Relaxed structures from a DFT study of an O vacancy near the interface of amorphous HfO2 on monolayer WS2

They can include metastable forms and reference structures, such as a clean host or a free molecule. Learned potentials proposed many of the starting structures, and made any amorphous part.

A periodic cell (H8Hf46O95S32W16, charge +1, net moment 1 μB), relaxed in r2SCAN+rVV10:
197
Lattice="12.6808 0 0 0 10.9819 0 0 0 19.6542" pbc="T T T"
S 1.356 1.392 1.527
S 4.51 1.397 1.533
S 7.679 1.392 1.507
S 10.875 1.399 1.534
S 6.093 4.133 1.515
S 9.287 4.119 1.513
S 12.462 4.125 1.52
S 1.365 6.877 1.513
S 4.5 6.897 1.544
S 7.68 6.881 1.492
S 10.873 6.866 1.481
S 2.949 9.641 1.519
S 6.096 9.642 1.533
S 12.471 9.639 1.487
S 9.284 9.654 1.508
S 2.933 4.133 1.551
W 9.273 5.967 3.049
W 10.883 8.705 3.034
W 2.931 0.479 3.099
W 6.103 0.482 3.093
W 9.269 0.488 3.074
W 12.455 0.465 3.085
W 1.351 3.215 3.107
W 4.523 3.223 3.101
W 7.688 3.224 3.069
W 10.871 3.23 3.093
W 2.937 5.967 3.103
W 6.106 5.971 3.075
W 12.456 5.964 3.07
W 1.361 8.709 3.068
W 4.523 8.721 3.098
W 7.687 8.709 3.059
S 7.687 1.402 4.647
S 6.119 4.148 4.643
S 9.27 4.152 4.635
S 1.35 6.886 4.648
S 7.7 6.887 4.622
S 10.849 6.882 4.598
S 9.29 9.601 4.581
S 12.453 9.6 4.613
S 1.333 1.377 4.654
S 4.518 1.391 4.666
S 10.849 1.387 4.651
S 2.944 4.137 4.676
S 12.448 4.153 4.658
S 4.535 6.885 4.655
S 2.93 9.623 4.654
S 6.123 9.626 4.656
H 9.05 10.04 6.708
H 11.306 7.345 6.943
H 8.984 3.406 7.168
O 11.957 10.707 7.303
O 2.268 1.806 7.373
H 6.279 5.39 7.379
O 12.167 7.456 7.366
O 9.18 10.72 7.38
O 6.679 6.26 7.538
Hf 10.702 1.19 7.573
O 12.048 2.568 7.562
O 3.587 6.568 7.622
O 1.586 4.654 7.698
O 5.306 3.818 7.815
O 4.39 9.679 7.761
O 8.915 2.805 7.931
O 1.954 9.756 7.975
O 5.256 1.024 8.158
Hf 3.269 0.419 8.252
Hf 3.606 4.711 8.331
O 11.03 4.994 8.405
Hf 12.667 9.255 8.362
Hf 1.04 2.842 8.523
O 7.623 8.883 8.499
Hf 6.631 2.573 8.648
Hf 0.115 5.81 8.638
Hf 3.267 8.176 8.634
Hf 6.053 10.113 8.803
O 1.295 7.524 9.101
O 7.516 0.623 9.255
Hf 7.2 6.931 9.271
O 10.747 8.824 9.412
Hf 9.129 10.016 9.435
O 10.458 0.711 9.467
O 9.132 6.433 9.452
O 2.963 3.17 9.623
O 7.462 4.452 9.564
O 5.315 8.039 9.568
Hf 9.611 4.404 9.659
O 0.595 4.275 10.005
O 3.018 0.253 10.232
O 3.696 5.553 10.192
O 0.436 9.825 10.277
O 5.945 2.523 10.488
O 12.211 6.573 10.509
O 11.111 3.207 10.643
O 5.703 10.586 10.697
O 3.066 8.34 10.755
O 8.467 8.537 10.887
O 8.534 2.649 10.978
Hf 10.226 7.353 10.978
O 6.482 6.215 11.141
Hf 1.109 0.569 11.246
Hf 0.851 8.05 11.193
Hf 10.284 1.576 11.344
Hf 4.616 6.99 11.33
O 8.87 10.923 11.339
Hf 7.08 1.036 11.405
O 10.247 5.352 11.421
Hf 2.937 3.996 11.504
Hf 6.827 4.143 11.572
Hf 12.191 4.702 11.726
Hf 3.995 10.211 11.789
O 1.522 5.408 12.033
O 1.779 2.308 12.126
O 12.02 0.764 12.228
O 11.643 8.334 12.151
O 4.881 4.231 12.309
O 5.181 8.65 12.486
O 2.01 10.257 12.455
Hf 8.277 9.3 12.792
O 4.494 0.626 13.017
O 6.859 2.409 13.02
O 8.176 4.671 13.042
O 9.303 7.398 13.022
O 1.519 7.899 13.034
O 7.073 10.843 13.142
O 3.765 6.562 13.163
O 9.791 1.706 13.318
O 12.29 3.567 13.42
O 12.17 6.15 13.643
O 9.951 9.847 13.573
O 2.799 4.019 13.721
Hf 1.805 6.088 14.02
Hf 11.064 7.954 14.107
Hf 11.166 0.385 14.188
Hf 1.331 2.608 14.193
O 6.016 5.984 14.215
Hf 8.52 3.018 14.309
Hf 5.87 0.888 14.43
Hf 8.054 6.29 14.406
Hf 5.04 7.793 14.351
O 7.191 8.323 14.399
Hf 1.604 9.463 14.406
Hf 4.652 4.486 14.486
O 12.251 9.611 14.584
O 1.717 0.553 14.682
O 3.547 9.107 14.864
O 4.785 2.502 15.147
Hf 11.556 4.782 15.197
O 9.986 6.162 15.16
O 0.941 4.578 15.347
O 12.443 1.765 15.393
O 1.353 7.555 15.385
O 7.5 1.775 15.531
O 10.171 3.272 15.491
O 7.788 4.532 15.519
O 3.43 5.835 15.503
O 5.709 10.294 15.652
O 10.168 0.556 15.852
O 9.931 8.715 15.902
O 2.261 2.603 16.142
O 11.979 6.583 16.394
O 5.244 7.81 16.38
O 7.853 6.937 16.486
O 5.284 4.509 16.617
Hf 7.081 8.899 16.611
Hf 1.274 0.731 16.749
O 1.636 9.682 16.662
Hf 3.894 9.52 16.872
Hf 11.211 2.104 17.083
Hf 4.236 2.468 17.118
Hf 10.162 7.112 17.132
O 11.82 4.111 17.184
O 8.077 10.53 17.176
O 3.34 0.541 17.32
Hf 1.224 4 17.323
Hf 7.2 5.08 17.347
Hf 0.818 7.745 17.265
O 12.062 0.132 17.445
Hf 10.251 10.187 17.395
Hf 7.741 1.559 17.508
Hf 3.801 6.001 17.473
O 3.062 7.926 17.822
O 5.802 1.575 17.938
O 1.616 5.941 17.868
O 0.538 2.229 18.044
O 11.598 8.459 17.967
O 7.833 3.441 18.143
O 3.248 4.013 18.072
O 9.734 1.278 18.23
O 5.652 9.459 18.152
O 9.157 5.669 18.256
O 8.939 8.511 18.272
O 5.674 6.098 18.53
H 5.842 10.328 18.54
H 9.528 4.883 18.675
H 5.839 6.884 19.065
H 8.814 8.329 19.209

A periodic cell (H8Hf46O95S32W16, charge +2), relaxed in r2SCAN+rVV10:
197
Lattice="12.6808 0 0 0 10.9819 0 0 0 19.6542" pbc="T T T"
S 1.369 1.407 1.517
S 4.526 1.413 1.525
S 7.693 1.408 1.503
S 10.886 1.415 1.529
S 6.11 4.148 1.51
S 9.301 4.134 1.509
S 12.473 4.142 1.511
S 2.95 4.151 1.541
S 1.377 6.895 1.505
S 4.515 6.916 1.538
S 7.694 6.897 1.487
S 10.884 6.882 1.475
S 2.963 9.656 1.511
S 6.111 9.659 1.529
S 9.297 9.672 1.501
S 12.484 9.655 1.48
W 9.285 5.983 3.044
W 10.896 8.722 3.027
W 2.945 0.495 3.089
W 6.117 0.499 3.089
W 9.283 0.504 3.071
W 12.468 0.482 3.077
W 1.366 3.233 3.094
W 4.538 3.239 3.092
W 7.703 3.239 3.066
W 10.884 3.246 3.087
W 2.95 5.985 3.094
W 6.12 5.987 3.069
W 12.47 5.981 3.062
W 1.374 8.726 3.06
W 4.537 8.739 3.093
W 7.701 8.726 3.054
S 1.347 1.395 4.639
S 7.701 1.418 4.644
S 10.865 1.403 4.65
S 6.132 4.164 4.637
S 9.284 4.168 4.631
S 12.464 4.169 4.648
S 1.365 6.903 4.638
S 4.548 6.902 4.647
S 7.712 6.903 4.617
S 10.863 6.898 4.59
S 2.943 9.64 4.647
S 9.304 9.617 4.576
S 12.466 9.618 4.606
S 4.53 1.408 4.658
S 2.96 4.154 4.665
S 6.137 9.642 4.651
H 9.069 10.04 6.705
H 11.372 7.388 6.835
H 8.994 3.41 7.164
O 12.19 7.492 7.341
O 12.001 10.755 7.328
O 2.21 1.739 7.372
H 6.325 5.399 7.359
O 9.214 10.706 7.389
Hf 10.702 1.204 7.578
O 1.596 4.736 7.604
O 6.66 6.286 7.56
O 3.59 6.611 7.606
O 12.042 2.588 7.652
O 5.329 3.841 7.817
O 4.396 9.693 7.763
O 8.926 2.814 7.932
O 1.965 9.777 8.006
O 5.272 1.043 8.14
Hf 3.296 0.433 8.249
Hf 3.667 4.777 8.312
Hf 1.105 3.014 8.396
O 11.019 5.027 8.4
Hf 12.671 9.276 8.361
O 7.637 8.889 8.499
Hf 6.654 2.582 8.643
Hf 0.08 5.868 8.632
Hf 3.267 8.203 8.646
Hf 6.074 10.124 8.776
O 1.288 7.548 9.117
O 7.53 0.627 9.247
Hf 7.206 6.951 9.284
O 10.767 8.822 9.422
Hf 9.149 10.015 9.439
O 10.482 0.713 9.476
O 9.13 6.43 9.469
O 2.934 3.191 9.558
O 7.472 4.45 9.569
O 5.315 8.062 9.58
Hf 9.614 4.401 9.663
O 0.587 4.281 9.954
O 2.914 0.323 10.226
O 3.706 5.56 10.18
O 0.438 9.867 10.286
O 5.949 2.527 10.477
O 12.204 6.571 10.509
O 11.13 3.19 10.645
O 5.669 10.63 10.658
O 3.063 8.365 10.767
O 8.465 8.537 10.886
O 8.541 2.647 10.978
Hf 10.217 7.346 10.994
O 6.478 6.221 11.144
Hf 0.829 8.051 11.205
Hf 4.615 6.993 11.34
O 8.873 10.923 11.338
Hf 1.137 0.483 11.384
Hf 7.091 1.046 11.399
Hf 10.282 1.572 11.361
O 10.255 5.338 11.423
Hf 2.931 3.997 11.491
Hf 6.82 4.147 11.573
Hf 12.192 4.689 11.721
Hf 4.034 10.203 11.77
O 1.524 5.407 12.008
O 1.742 2.321 12.075
O 11.64 8.337 12.154
O 12.012 0.748 12.257
O 4.866 4.237 12.29
O 5.186 8.662 12.483
O 2.03 10.225 12.504
Hf 8.269 9.294 12.796
O 4.463 0.605 13.023
O 6.845 2.405 13.01
O 8.17 4.664 13.036
O 9.297 7.389 13.017
O 1.496 7.893 13.043
O 7.047 10.834 13.114
O 3.752 6.58 13.16
O 9.781 1.694 13.328
O 12.281 3.559 13.412
O 12.162 6.137 13.63
O 9.939 9.836 13.582
O 2.788 4.004 13.696
Hf 1.796 6.077 14.018
Hf 11.049 7.938 14.125
Hf 11.15 0.372 14.215
Hf 1.31 2.609 14.199
O 5.999 5.979 14.204
Hf 8.507 3.011 14.314
Hf 5.86 0.873 14.431
Hf 8.039 6.279 14.404
Hf 5.04 7.798 14.361
O 7.186 8.314 14.394
Hf 4.643 4.475 14.489
Hf 1.587 9.429 14.456
O 12.233 9.591 14.6
O 1.674 0.54 14.671
O 3.54 9.101 14.875
O 4.769 2.486 15.137
Hf 11.541 4.774 15.196
O 9.971 6.152 15.155
O 0.929 4.565 15.339
O 12.421 1.773 15.399
O 1.359 7.529 15.399
O 7.484 1.758 15.523
O 10.154 3.269 15.493
O 7.762 4.522 15.51
O 3.412 5.809 15.496
O 5.708 10.274 15.643
O 10.145 0.554 15.866
O 9.91 8.705 15.91
O 2.242 2.592 16.133
O 11.962 6.597 16.366
O 5.236 7.793 16.381
O 7.842 6.921 16.481
O 5.269 4.495 16.605
Hf 7.08 8.884 16.624
O 1.616 9.669 16.667
Hf 1.255 0.726 16.751
Hf 3.889 9.507 16.885
Hf 11.193 2.102 17.094
Hf 4.223 2.456 17.113
Hf 10.144 7.102 17.137
O 11.806 4.115 17.181
O 8.067 10.52 17.178
O 3.323 0.53 17.31
Hf 1.21 3.991 17.324
Hf 7.188 5.067 17.348
Hf 0.799 7.731 17.279
O 12.047 0.123 17.439
Hf 10.234 10.18 17.413
Hf 7.729 1.547 17.508
Hf 3.787 5.987 17.471
O 3.05 7.912 17.82
O 5.789 1.566 17.926
O 1.595 5.931 17.868
O 0.518 2.223 18.042
O 11.578 8.442 17.977
O 7.831 3.428 18.131
O 3.232 4.002 18.062
O 9.723 1.262 18.24
O 5.646 9.444 18.152
O 9.137 5.66 18.257
O 8.911 8.498 18.271
O 5.656 6.069 18.524
H 5.838 10.303 18.56
H 9.506 4.885 18.696
H 5.818 6.822 19.106
H 8.773 8.306 19.205

A periodic cell (H8Hf46O95S32W16), relaxed in r2SCAN+rVV10:
197
Lattice="12.6808 0 0 0 10.9819 0 0 0 19.6542" pbc="T T T"
S 1.358 1.369 1.533
S 4.507 1.374 1.539
S 7.677 1.369 1.506
S 10.875 1.374 1.534
S 6.09 4.111 1.519
S 9.286 4.097 1.512
S 12.465 4.102 1.522
S 10.874 6.843 1.484
S 1.366 6.853 1.518
S 7.679 6.858 1.497
S 2.95 9.617 1.526
S 6.096 9.617 1.539
S 9.283 9.627 1.514
S 12.472 9.614 1.49
S 2.932 4.108 1.557
S 4.499 6.873 1.551
W 10.885 8.681 3.038
W 12.456 0.442 3.087
W 2.93 0.455 3.107
W 6.103 0.459 3.096
W 9.267 0.465 3.074
W 1.351 3.19 3.114
W 4.522 3.2 3.108
W 7.687 3.2 3.069
W 10.87 3.208 3.091
W 2.936 5.942 3.109
W 6.106 5.947 3.08
W 9.273 5.944 3.05
W 12.456 5.94 3.074
W 1.361 8.685 3.071
W 4.523 8.697 3.105
W 7.687 8.686 3.066
S 7.688 1.38 4.648
S 10.846 1.366 4.647
S 6.121 4.123 4.647
S 9.27 4.128 4.634
S 7.701 6.862 4.627
S 10.85 6.857 4.603
S 9.293 9.579 4.587
S 12.455 9.578 4.615
S 1.331 1.352 4.663
S 4.519 1.368 4.673
S 2.943 4.113 4.684
S 12.445 4.129 4.661
S 1.348 6.862 4.654
S 4.535 6.86 4.662
S 2.929 9.597 4.661
S 6.123 9.604 4.662
H 9.009 10.06 6.711
H 11.253 7.382 6.997
H 8.962 3.413 7.162
O 11.857 10.659 7.246
O 2.325 1.948 7.316
H 6.251 5.416 7.408
O 12.133 7.485 7.381
O 9.106 10.755 7.373
O 12.033 2.549 7.508
O 6.674 6.282 7.54
Hf 10.673 1.187 7.563
O 3.598 6.601 7.646
O 1.581 4.704 7.698
O 5.29 3.851 7.803
O 4.328 9.744 7.796
O 8.895 2.816 7.927
O 1.904 9.787 7.957
O 5.189 1.071 8.223
Hf 3.152 0.493 8.302
Hf 3.565 4.716 8.321
O 11.014 5 8.385
Hf 12.64 9.292 8.375
Hf 0.999 2.801 8.521
O 7.563 8.924 8.503
Hf 0.11 5.817 8.622
Hf 3.241 8.21 8.637
Hf 6.584 2.591 8.659
Hf 5.987 10.166 8.838
O 1.274 7.544 9.09
O 7.481 0.655 9.264
Hf 7.178 6.975 9.271
O 9.108 6.449 9.436
O 10.703 8.843 9.415
Hf 9.082 10.034 9.43
O 10.417 0.716 9.455
O 2.976 3.184 9.632
Hf 9.594 4.417 9.637
O 7.446 4.454 9.566
O 5.285 8.061 9.577
O 0.576 4.275 9.984
O 3.676 5.561 10.197
O 3.081 0.222 10.293
O 0.412 9.809 10.303
O 5.925 2.545 10.514
O 12.199 6.578 10.502
O 11.086 3.219 10.62
O 3.044 8.332 10.764
O 5.721 10.58 10.754
O 8.437 8.54 10.883
O 8.52 2.664 10.995
Hf 10.208 7.366 10.962
O 6.471 6.228 11.134
Hf 1.116 0.606 11.156
Hf 0.847 8.049 11.188
Hf 10.278 1.583 11.327
Hf 4.598 6.995 11.32
O 8.848 10.931 11.337
Hf 7.066 1.054 11.421
O 10.232 5.364 11.403
Hf 2.94 3.995 11.494
Hf 6.826 4.161 11.572
Hf 12.179 4.705 11.701
Hf 3.97 10.211 11.84
O 1.508 5.396 12.031
O 1.783 2.309 12.13
O 11.623 8.329 12.147
O 12.017 0.788 12.198
O 4.88 4.244 12.317
O 5.186 8.637 12.499
O 2 10.245 12.456
Hf 8.258 9.309 12.786
O 4.493 0.642 13.05
O 6.848 2.428 13.04
O 8.178 4.685 13.048
O 9.284 7.407 13.019
O 1.501 7.888 13.035
O 3.753 6.56 13.163
O 7.085 10.866 13.172
O 9.786 1.714 13.309
O 12.282 3.577 13.409
O 12.16 6.158 13.646
O 9.941 9.855 13.558
O 2.796 4.021 13.727
Hf 1.795 6.085 14.012
Hf 11.055 7.961 14.089
Hf 11.17 0.39 14.154
Hf 1.327 2.605 14.172
O 6.015 5.982 14.22
Hf 8.518 3.026 14.302
Hf 5.024 7.781 14.349
Hf 5.87 0.898 14.446
Hf 8.049 6.299 14.409
O 7.182 8.332 14.409
Hf 1.599 9.471 14.382
Hf 4.646 4.485 14.48
O 12.246 9.615 14.572
O 1.721 0.556 14.683
O 3.542 9.109 14.861
O 4.787 2.515 15.161
Hf 11.553 4.788 15.188
O 9.983 6.171 15.159
O 0.935 4.582 15.343
O 12.441 1.766 15.378
O 1.349 7.556 15.383
O 7.504 1.793 15.545
O 10.171 3.277 15.484
O 7.793 4.54 15.526
O 3.431 5.843 15.502
O 5.697 10.307 15.671
O 10.177 0.555 15.831
O 9.925 8.719 15.892
O 2.26 2.608 16.137
O 11.977 6.574 16.408
O 5.238 7.815 16.383
O 7.848 6.945 16.492
O 5.283 4.519 16.627
Hf 7.072 8.906 16.607
Hf 1.273 0.733 16.739
O 1.635 9.687 16.663
Hf 3.887 9.525 16.867
Hf 11.212 2.105 17.064
Hf 4.229 2.474 17.123
Hf 10.161 7.119 17.126
O 11.818 4.108 17.179
O 8.072 10.538 17.172
O 3.336 0.547 17.323
Hf 1.221 4.003 17.314
Hf 7.197 5.086 17.348
Hf 0.819 7.749 17.257
O 12.061 0.138 17.438
Hf 10.251 10.193 17.372
Hf 7.737 1.568 17.515
Hf 3.8 6.008 17.471
O 3.059 7.93 17.826
O 5.797 1.582 17.947
O 1.617 5.944 17.864
O 0.538 2.232 18.036
O 11.595 8.471 17.955
O 3.244 4.018 18.075
O 9.733 1.287 18.215
O 7.826 3.45 18.155
O 5.646 9.46 18.159
O 9.162 5.673 18.254
O 8.94 8.521 18.267
O 5.673 6.114 18.535
H 5.835 10.331 18.54
H 9.536 4.882 18.66
H 5.837 6.915 19.047
H 8.825 8.356 19.209

A periodic cell (H8Hf46O95S32W16, charge +2), relaxed in r2SCAN+rVV10:
197
Lattice="12.6808 0 0 0 10.9819 0 0 0 19.6542" pbc="T T T"
S 1.341 1.437 1.523
S 7.668 1.428 1.521
S 10.86 1.436 1.536
S 6.08 4.166 1.535
S 9.272 4.152 1.522
S 12.452 4.168 1.526
S 1.359 6.922 1.53
S 7.67 6.912 1.501
S 10.864 6.9 1.487
S 2.941 9.673 1.539
S 6.09 9.679 1.539
S 9.275 9.69 1.51
S 12.468 9.668 1.492
S 4.508 1.441 1.553
S 2.935 4.178 1.563
S 4.497 6.936 1.557
W 10.874 8.74 3.038
W 2.912 0.525 3.091
W 6.101 0.509 3.11
W 9.261 0.523 3.083
W 12.441 0.501 3.084
W 1.343 3.26 3.11
W 4.511 3.266 3.128
W 7.678 3.257 3.086
W 10.862 3.266 3.098
W 2.931 6.011 3.119
W 6.098 6.007 3.09
W 9.265 6.002 3.057
W 12.446 6.004 3.081
W 1.346 8.749 3.091
W 7.682 8.743 3.065
W 4.529 8.759 3.114
S 1.308 1.421 4.649
S 9.264 4.188 4.644
S 7.696 6.922 4.633
S 10.838 6.919 4.606
S 9.284 9.635 4.584
S 12.432 9.641 4.621
S 4.499 1.404 4.685
S 7.685 1.435 4.663
S 10.845 1.424 4.659
S 2.929 4.182 4.689
S 6.114 4.189 4.661
S 12.438 4.19 4.665
S 1.339 6.922 4.664
S 4.531 6.924 4.674
S 2.939 9.684 4.668
S 6.132 9.656 4.668
H 9.095 10.064 6.698
H 11.292 7.325 6.982
Hf 3.468 0.175 7.147
H 9.084 3.398 7.16
O 12.035 10.707 7.308
O 2.418 1.747 7.381
H 6.35 5.376 7.403
O 12.177 7.429 7.357
O 9.261 10.726 7.378
Hf 10.782 1.197 7.607
O 6.614 6.288 7.596
O 3.589 6.584 7.625
O 4.536 9.446 7.588
O 12.202 2.495 7.731
O 1.676 4.637 7.653
O 5.345 3.789 7.774
O 2.048 9.733 7.808
O 5.247 0.898 7.885
O 9.013 2.787 7.914
Hf 0.037 9.228 8.341
Hf 3.722 4.76 8.356
O 11.049 4.975 8.389
Hf 1.274 2.906 8.498
O 7.617 8.921 8.468
Hf 6.677 2.567 8.626
Hf 0.125 5.784 8.633
Hf 3.293 8.184 8.648
Hf 6.032 10.131 8.769
O 1.311 7.529 9.075
O 7.503 0.643 9.195
Hf 7.219 7.001 9.288
O 9.123 6.392 9.441
O 10.761 8.801 9.372
Hf 9.154 10.009 9.406
O 10.508 0.684 9.478
O 7.488 4.368 9.518
O 3.021 3.219 9.63
O 5.315 8.085 9.618
Hf 9.631 4.367 9.654
O 0.615 4.238 9.976
O 3.729 5.574 10.209
O 0.459 9.813 10.244
O 2.909 0.249 10.298
O 5.943 2.505 10.439
O 12.23 6.545 10.48
O 11.135 3.173 10.65
O 5.714 10.621 10.665
O 3.058 8.321 10.779
O 8.467 8.511 10.842
O 8.554 2.629 10.974
Hf 10.234 7.33 10.953
O 6.499 6.194 11.104
Hf 0.861 8.015 11.197
Hf 1.213 0.448 11.335
O 8.871 10.904 11.3
Hf 7.101 1.037 11.386
Hf 10.31 1.542 11.364
O 10.271 5.331 11.403
Hf 4.638 6.999 11.366
Hf 2.955 3.999 11.526
Hf 6.83 4.123 11.547
Hf 12.204 4.668 11.725
Hf 4.004 10.233 11.702
O 1.528 5.406 12.02
O 1.742 2.314 12.087
O 11.646 8.309 12.123
O 12.016 0.726 12.246
O 4.896 4.238 12.307
O 5.209 8.657 12.482
O 2.018 10.182 12.525
Hf 8.267 9.28 12.765
O 4.461 0.598 13.011
O 6.845 2.396 12.987
O 8.163 4.656 13.021
O 9.295 7.374 12.984
O 1.482 7.865 13.055
O 7.075 10.835 13.111
O 3.763 6.574 13.189
O 9.778 1.673 13.321
O 12.279 3.546 13.416
O 12.16 6.124 13.636
O 9.939 9.819 13.551
O 2.803 3.991 13.711
Hf 1.801 6.062 14.03
Hf 11.045 7.927 14.088
Hf 11.166 0.352 14.188
Hf 1.316 2.585 14.188
O 6.005 5.996 14.219
Hf 8.509 2.997 14.294
Hf 5.85 0.857 14.402
Hf 8.046 6.272 14.392
Hf 5.057 7.828 14.354
O 7.215 8.314 14.391
Hf 4.657 4.48 14.498
Hf 1.585 9.409 14.456
O 12.229 9.569 14.59
O 1.687 0.516 14.685
O 3.529 9.069 14.899
O 4.789 2.484 15.139
O 9.98 6.154 15.143
Hf 11.543 4.759 15.197
O 0.929 4.542 15.337
O 12.43 1.751 15.39
O 1.346 7.506 15.413
O 7.487 1.751 15.502
O 10.152 3.258 15.486
O 7.769 4.514 15.5
O 3.399 5.773 15.523
O 5.709 10.245 15.611
O 10.158 0.538 15.85
O 9.923 8.697 15.898
O 2.256 2.572 16.131
O 11.967 6.541 16.414
O 5.249 7.786 16.391
O 7.853 6.916 16.479
O 5.279 4.489 16.62
Hf 7.087 8.881 16.604
O 1.616 9.647 16.686
Hf 1.267 0.704 16.751
Hf 3.888 9.479 16.893
Hf 11.202 2.08 17.079
Hf 4.232 2.432 17.107
Hf 10.15 7.093 17.126
O 11.815 4.078 17.181
O 8.072 10.514 17.171
O 3.334 0.51 17.319
Hf 1.219 3.968 17.317
Hf 7.192 5.063 17.337
Hf 0.801 7.703 17.289
O 12.053 0.111 17.443
Hf 10.242 10.167 17.391
Hf 7.742 1.545 17.478
Hf 3.792 5.961 17.482
O 3.059 7.888 17.843
O 5.805 1.539 17.923
O 1.606 5.901 17.895
O 0.537 2.202 18.046
O 11.585 8.432 17.976
O 7.823 3.424 18.133
O 3.246 3.97 18.076
O 5.656 9.466 18.146
O 9.724 1.26 18.232
O 9.149 5.651 18.259
O 8.924 8.494 18.271
O 5.667 6.073 18.544
H 5.841 10.356 18.489
H 9.524 4.851 18.647
H 5.835 6.893 19.023
H 8.79 8.29 19.202

A periodic cell (H8Hf46O95S32W16, charge +2), relaxed in HSE06+D3(BJ):
197
Lattice="12.6808 0 0 0 10.9819 0 0 0 19.6542" pbc="T T T"
S 1.323 1.362 1.529
S 4.485 1.367 1.535
S 7.654 1.364 1.525
S 2.905 4.105 1.547
S 6.07 4.105 1.525
S 9.258 4.097 1.53
S 12.426 4.101 1.527
S 10.84 6.843 1.504
S 1.331 6.851 1.518
S 4.476 6.87 1.549
S 7.655 6.856 1.512
S 2.918 9.611 1.523
S 6.071 9.612 1.542
S 9.251 9.624 1.534
S 12.434 9.613 1.502
S 10.84 1.372 1.551
W 10.852 8.681 3.044
W 12.426 0.441 3.082
W 2.902 0.451 3.085
W 6.074 0.453 3.089
W 9.239 0.461 3.083
W 1.322 3.189 3.091
W 4.494 3.195 3.087
W 7.66 3.197 3.07
W 10.841 3.205 3.092
W 2.906 5.94 3.087
W 6.077 5.942 3.072
W 9.243 5.941 3.058
W 12.427 5.939 3.067
W 1.33 8.684 3.061
W 4.493 8.695 3.09
W 7.655 8.682 3.067
S 1.311 1.354 4.627
S 4.486 1.365 4.639
S 7.653 1.375 4.634
S 10.826 1.364 4.639
S 2.915 4.11 4.642
S 6.084 4.118 4.624
S 9.24 4.123 4.624
S 12.425 4.125 4.634
S 1.325 6.859 4.622
S 4.499 6.856 4.63
S 7.665 6.857 4.614
S 10.825 6.855 4.592
S 2.899 9.597 4.63
S 6.086 9.6 4.64
S 9.257 9.575 4.581
S 12.428 9.578 4.6
H 9.09 10.05 6.698
H 11.405 7.406 6.804
H 8.981 3.416 7.147
O 12.205 7.517 7.329
O 11.993 10.765 7.315
O 2.209 1.762 7.381
H 6.324 5.416 7.384
O 9.216 10.708 7.388
Hf 10.7 1.211 7.57
O 1.597 4.765 7.613
O 6.696 6.289 7.563
O 3.591 6.622 7.644
O 12.036 2.591 7.652
O 5.33 3.868 7.845
O 4.396 9.722 7.776
O 8.92 2.826 7.913
O 1.967 9.806 8.002
O 5.275 1.063 8.144
Hf 3.297 0.459 8.252
Hf 3.664 4.789 8.342
Hf 1.095 3.042 8.385
O 11.019 5.066 8.397
Hf 12.674 9.3 8.355
O 7.637 8.911 8.516
Hf 0.08 5.897 8.637
Hf 3.264 8.234 8.642
Hf 6.659 2.605 8.652
Hf 6.078 10.152 8.775
O 1.28 7.588 9.118
O 7.531 0.641 9.251
Hf 7.212 6.974 9.283
O 10.777 8.832 9.421
Hf 9.16 10.026 9.439
O 10.48 0.725 9.469
O 9.128 6.443 9.484
O 2.906 3.212 9.571
O 7.495 4.44 9.58
O 5.32 8.072 9.574
Hf 9.631 4.422 9.662
O 0.553 4.3 9.932
O 2.922 0.336 10.232
O 3.727 5.543 10.215
O 0.442 9.903 10.28
O 5.965 2.539 10.487
O 12.232 6.592 10.525
O 11.123 3.207 10.655
O 5.676 10.638 10.657
O 3.075 8.377 10.751
O 8.491 8.553 10.893
O 8.546 2.647 10.995
Hf 10.234 7.359 10.991
O 6.474 6.222 11.128
Hf 0.834 8.093 11.205
Hf 4.622 7.013 11.329
O 8.882 10.933 11.336
Hf 1.154 0.496 11.395
Hf 7.102 1.054 11.402
Hf 10.287 1.582 11.36
O 10.275 5.358 11.415
Hf 2.972 3.986 11.524
Hf 6.841 4.151 11.585
Hf 12.208 4.7 11.724
Hf 4.048 10.22 11.776
O 1.541 5.361 12.023
O 1.771 2.318 12.095
O 11.652 8.354 12.149
O 12.024 0.768 12.248
O 4.9 4.216 12.322
O 5.178 8.667 12.486
O 2.04 10.214 12.494
Hf 8.29 9.306 12.8
O 4.489 0.618 13.019
O 6.872 2.404 13.019
O 8.183 4.673 13.05
O 9.314 7.405 13.02
O 1.517 7.883 13.03
O 7.058 10.836 13.108
O 3.777 6.569 13.152
O 9.801 1.704 13.326
O 12.304 3.571 13.414
O 12.181 6.147 13.64
O 9.955 9.847 13.584
O 2.817 4.003 13.713
Hf 1.813 6.076 14.013
Hf 11.063 7.958 14.113
Hf 11.171 0.384 14.206
Hf 1.327 2.617 14.205
O 6.023 5.988 14.213
Hf 8.532 3.021 14.32
Hf 5.885 0.887 14.427
Hf 8.064 6.291 14.419
Hf 5.053 7.794 14.357
O 7.199 8.319 14.391
Hf 4.667 4.485 14.5
Hf 1.603 9.424 14.452
O 12.256 9.607 14.568
O 1.685 0.535 14.667
O 3.554 9.095 14.873
O 4.796 2.49 15.15
Hf 11.566 4.786 15.204
O 10.004 6.179 15.161
O 0.952 4.561 15.339
O 12.444 1.773 15.395
O 1.343 7.531 15.388
O 7.507 1.769 15.526
O 10.181 3.282 15.485
O 7.795 4.54 15.52
O 3.434 5.827 15.493
O 5.725 10.285 15.637
O 10.175 0.559 15.86
O 9.982 8.708 15.908
O 2.26 2.583 16.133
O 11.991 6.546 16.429
O 5.248 7.812 16.379
O 7.86 6.947 16.491
O 5.288 4.511 16.605
Hf 7.072 8.904 16.621
Hf 1.278 0.722 16.745
O 1.638 9.665 16.657
Hf 3.896 9.5 16.881
Hf 11.222 2.095 17.089
Hf 4.242 2.442 17.118
Hf 10.183 7.113 17.149
O 11.837 4.088 17.179
O 8.09 10.518 17.168
O 3.338 0.526 17.31
Hf 1.231 3.98 17.325
Hf 0.827 7.716 17.282
O 12.07 0.128 17.437
Hf 7.212 5.077 17.355
Hf 10.263 10.185 17.4
Hf 7.751 1.549 17.509
Hf 3.803 5.977 17.473
O 3.06 7.906 17.815
O 5.811 1.56 17.929
O 1.634 5.916 17.873
O 0.55 2.211 18.038
O 11.627 8.441 17.976
O 7.837 3.431 18.125
O 3.255 3.99 18.055
O 5.65 9.479 18.146
O 9.741 1.263 18.228
O 9.159 5.664 18.255
O 8.982 8.52 18.283
O 5.669 6.06 18.531
H 5.823 10.354 18.514
H 9.522 4.893 18.697
H 5.824 6.761 19.167
H 8.871 8.388 19.226
